Relaxed surfaces of Tl2Zn3Hg4Sn3O16 (P2)

Miller indices refer to the conventional cell with roughly a = 6.5 Å, b = 6.4 Å, c = 9.1 Å, beta = 89.8°. A slab's termination, or an adsorbate's site, needn't be the most stable one. Unless it was free, the lattice is the bulk crystal's, which may come from another functional.

A (001) slab (16 Hg, 64 O, 12 Sn, 8 Tl and 12 Zn atoms), relaxed in r2SCAN with the first 58 atoms held:
112
Lattice="9.1598 0 0 0.1794 9.1581 0 0 0 32.6691" pbc="T T F"
Hg 0.059 2.277 11.892
Hg 4.728 6.856 11.892
O 5.483 1.226 12.87
O 3.592 3.186 12.898
O 0.993 5.805 12.87
O 8.261 7.765 12.898
Sn 3.384 1.145 13.015
Zn 5.672 3.481 13.015
Sn 8.053 5.724 13.015
Zn 1.182 8.06 13.015
O 1.339 0.976 13.133
O 6.008 5.556 13.133
O 7.931 3.626 13.161
O 3.441 8.205 13.161
Hg 2.317 4.491 14.139
Hg 6.986 9.07 14.139
O 3.319 0.927 15.098
O 5.941 3.547 15.068
O 7.989 5.506 15.098
O 1.451 8.126 15.068
Zn 1.063 1.076 15.204
Sn 7.995 3.395 15.23
Zn 5.733 5.655 15.204
Sn 3.505 7.974 15.23
O 8.107 1.318 15.288
O 0.909 3.21 15.324
O 3.617 5.897 15.288
O 5.578 7.789 15.324
Hg 4.619 2.34 16.335
Hg 9.289 6.919 16.335
O 1.042 1.105 17.306
O 8.064 3.305 17.314
O 5.712 5.684 17.306
O 3.574 7.884 17.314
Tl 8 1.032 17.583
Tl 1.195 3.301 17.583
Tl 3.51 5.611 17.583
Tl 5.865 7.88 17.583
O 5.726 1.013 17.852
O 3.394 3.411 17.859
O 1.236 5.592 17.852
O 8.063 7.99 17.859
Hg 6.759 4.438 18.831
Hg 2.268 9.017 18.831
O 1.291 3.585 19.841
O 5.961 8.164 19.841
O 7.712 0.93 19.878
Sn 5.637 1.083 19.935
O 3.222 5.509 19.878
Sn 1.147 5.662 19.935
Zn 3.423 3.39 19.961
Zn 8.092 7.969 19.961
O 3.527 1.131 20.067
O 5.526 3.14 20.097
O 8.196 5.71 20.067
O 1.035 7.719 20.097
Hg 9.143 2.203 21.026
Hg 4.653 6.782 21.026
O 3.092 3.82 7.367
Hg 4.4 2.466 7.99
O 8.112 3.172 8.141
O 3.82 7.956 8.145
O 1.208 1.326 8.312
O 5.612 5.663 8.316
Tl 3.46 5.82 8.348
Tl 1.101 3.481 8.369
Tl 8.181 1.074 8.47
Tl 5.926 7.832 8.491
O 8.008 8.168 8.629
O 5.703 1.14 8.711
O 1.287 5.661 8.717
Hg 6.94 4.442 9.595
Hg 2.417 9.002 9.594
O 1.443 3.644 10.681
O 3.304 5.566 10.71
O 6.046 8.254 10.743
O 7.76 1.027 10.761
Sn 5.7 1.158 10.821
Sn 1.221 5.736 10.782
Zn 8.16 8.065 10.813
O 3.591 1.223 10.93
O 5.508 3.228 10.898
O 8.269 5.758 10.925
O 1.095 7.799 10.929
Zn 3.464 3.546 10.98
O 5.427 1.139 22.02
O 0.935 5.699 22.02
Zn 1.062 8.109 22.005
O 3.507 3.145 22.08
Sn 7.981 5.704 22.118
O 8.241 7.722 22.147
Sn 3.362 1.093 22.174
Zn 5.601 3.335 22.197
O 7.872 3.602 22.225
O 5.947 5.469 22.226
O 3.197 8.085 22.244
O 1.282 0.913 22.284
Hg 2.189 4.325 23.451
Hg 6.833 9.028 24.059
O 3.259 0.785 24.211
Sn 7.969 3.253 24.218
Zn 5.414 5.492 24.184
Zn 1.088 1.112 24.315
O 8.145 1.231 24.277
O 6.014 3.609 24.323
O 8.067 5.438 24.264
Sn 3.487 7.895 24.254
O 3.476 5.892 24.428
O 5.47 7.558 24.469
O 0.764 3.073 24.642
Hg 0.284 6.8 24.783
O 1.592 8.283 25.006

A (001) slab (8 Hg, 32 O, 6 Sn, 4 Tl and 6 Zn atoms), relaxed in r2SCAN with the first 28 atoms held:
56
Lattice="6.4132 0 0 0 6.5401 0 0 0 31.659" pbc="T T F"
Hg 4.829 1.636 11.892
O 0.24 4.795 12.898
O 2.964 4.773 12.87
Sn 1.552 3.217 13.015
Zn 1.486 6.487 13.015
O 0.24 1.639 13.133
O 2.964 1.661 13.161
Hg 4.829 4.798 14.139
O 1.627 0.185 15.068
O 1.662 3.019 15.098
Sn 3.173 1.546 15.23
Zn 6.389 1.512 15.204
O 4.735 0.171 15.288
O 4.757 2.897 15.324
Hg 1.563 4.936 16.335
O 3.286 1.531 17.314
O 6.354 1.518 17.306
Tl 4.893 3.164 17.583
Tl 4.865 6.435 17.583
O 3.286 4.798 17.852
O 6.354 4.811 17.859
Hg 1.563 1.393 18.831
O 4.757 3.432 19.841
Sn 3.173 4.783 19.935
O 4.735 6.157 19.878
Zn 6.389 4.817 19.961
O 1.662 3.31 20.067
O 1.627 6.144 20.097
O 5.741 4.868 7.362
Hg 1.242 4.862 7.95
O 3.217 1.606 8.065
O 6.241 1.594 8.232
Tl 4.696 0.05 8.289
Tl 4.713 3.148 8.324
O 3.114 4.86 8.678
Hg 1.562 1.525 9.614
O 4.805 3.603 10.584
O 4.707 6.26 10.611
Sn 3.158 4.884 10.819
O 1.661 3.408 10.916
O 1.536 6.182 10.87
Zn 6.285 4.971 10.985
Hg 4.913 1.537 21.028
O 2.978 4.692 22.014
O 0.331 1.487 22.145
O 2.992 1.572 22.11
O 0.189 4.653 22.062
Sn 1.568 3.153 22.16
Zn 1.479 6.26 22.187
Hg 4.837 4.607 23.941
Sn 3.254 1.365 24.1
O 1.669 0.112 24.216
O 4.843 0.096 24.242
Zn 0.057 1.354 24.163
O 1.711 2.769 24.209
O 4.856 2.601 24.406

A (110) slab (12 Hg, 48 O, 9 Sn, 6 Tl and 9 Zn atoms), relaxed in r2SCAN with the first 30 atoms held:
84
Lattice="9.1352 0 0 0.0756 9.1595 0 0 0 28.152" pbc="T T F"
Hg 7.904 2.175 11.794
Hg 3.5 6.854 11.779
O 6.918 5.875 12.638
O 2.518 1.326 12.715
O 4.442 3.3 12.652
Zn 4.568 1.041 12.798
Zn 6.814 8.008 12.833
O 8.916 7.961 12.829
Sn 2.371 3.381 12.866
O 0.288 3.467 12.939
Tl 9.173 5.761 12.941
O 2.293 5.456 13.05
O 6.617 0.952 13.082
O 4.741 8.118 13.094
Hg 1.231 0.015 13.912
Hg 5.711 4.577 14.011
O 2.298 3.494 14.942
O 4.693 0.85 15.054
Sn 6.764 1.063 15.14
O 0.295 5.605 15.139
Sn 4.605 7.911 15.134
O 6.69 8.113 15.091
O 8.847 1.134 15.227
Tl 9.135 3.406 15.21
Zn 2.397 5.609 15.186
O 6.837 3.137 15.293
O 4.47 5.867 15.301
O 2.52 7.864 15.335
Hg 3.425 2.184 16.358
Hg 7.904 6.665 16.373
O 2.156 0.696 7.472
Hg 3.485 2.12 7.854
O 6.907 1.542 8.088
O 8.874 3.316 8.081
Tl 9.041 1.146 8.184
O 2.65 6 8.218
O 4.446 7.837 8.183
O 0.427 8.125 8.315
Hg 1.143 4.685 8.36
Sn 2.473 8.008 8.404
Zn 6.916 3.486 8.459
O 4.674 3.582 8.492
O 6.622 5.458 8.54
Zn 4.684 5.863 8.469
Hg 5.767 0.072 9.204
O 2.383 8.327 10.409
O 0.277 1.099 10.453
O 4.753 5.49 10.544
Sn 6.873 5.735 10.54
Sn 4.571 3.4 10.59
O 6.658 3.598 10.585
O 8.933 5.827 10.647
Tl 9.146 8.059 10.569
O 4.444 1.349 10.663
O 6.848 7.814 10.708
Zn 2.304 1.186 10.752
O 2.507 3.304 10.773
O 6.82 1.186 17.252
Zn 6.724 3.344 17.255
O 2.484 5.817 17.336
O 4.445 7.808 17.276
Zn 4.54 5.582 17.36
Tl 9.06 1.007 17.486
O 8.781 3.235 17.489
O 0.272 7.933 17.531
Sn 2.365 7.87 17.467
O 2.167 0.807 17.562
O 4.744 3.478 17.628
O 6.62 5.387 17.628
Hg 1.181 4.521 18.596
Hg 5.621 9.095 18.772
O 2.2 8.137 19.546
Zn 2.365 1.065 19.607
Sn 4.398 3.363 19.612
Sn 6.72 5.645 19.624
O 4.698 5.399 19.662
O 2.424 3.123 19.805
Tl 0.094 7.705 19.826
O 0.188 0.9 19.89
O 4.371 1.369 19.919
O 6.984 7.639 19.85
O 8.712 5.543 19.982
Hg 7.912 2.271 20.224
O 6.437 3.631 20.29
